Relaxed crystal structures

Th2Fe15Al2 (R-3m), relaxed in r2SCAN:
{"group": "R-3m", "cell": {"a": 8.614, "c": 12.729}, "sites": [["Th", "6c", 0, 0, 0.3486], ["Al", "6c", 0, 0, 0.1015], ["Fe", "9d", 0.5, 0, 0.5], ["Fe", "18f", 0.2913, 0, 0], ["Fe", "18h", 0.5005, 0.4995, 0.1595]]}

Th2W2Fe15 (R-3m), relaxed in r2SCAN:
{"group": "R-3m", "cell": {"a": 8.628, "c": 12.745}, "sites": [["Th", "6c", 0, 0, 0.3459], ["W", "6c", 0, 0, 0.096], ["Fe", "9d", 0.5, 0, 0.5], ["Fe", "18f", 0.2973, 0, 0], ["Fe", "18h", 0.4994, 0.5006, 0.1602]]}

Th2V2Fe15 (R-3m), relaxed in r2SCAN:
{"group": "R-3m", "cell": {"a": 8.569, "c": 12.798}, "sites": [["Th", "6c", 0, 0, 0.3481], ["V", "6c", 0, 0, 0.0973], ["Fe", "9d", 0.5, 0, 0.5], ["Fe", "18f", 0.2966, 0, 0], ["Fe", "18h", 0.5006, 0.4994, 0.1599]]}

Th2Ti2Fe15 (R-3m), relaxed in r2SCAN:
{"group": "R-3m", "cell": {"a": 8.649, "c": 12.767}, "sites": [["Th", "6c", 0, 0, 0.3494], ["Ti", "6c", 0, 0, 0.1007], ["Fe", "9d", 0.5, 0, 0.5], ["Fe", "18f", 0.2969, 0, 0], ["Fe", "18h", 0.4992, 0.5008, 0.1602]]}

Th2Ta2Fe15 (R-3m), relaxed in r2SCAN:
{"group": "R-3m", "cell": {"a": 8.694, "c": 12.759}, "sites": [["Th", "6c", 0, 0, 0.3499], ["Ta", "6c", 0, 0, 0.1019], ["Fe", "9d", 0.5, 0, 0.5], ["Fe", "18f", 0.2956, 0, 0], ["Fe", "18h", 0.4979, 0.5021, 0.1596]]}
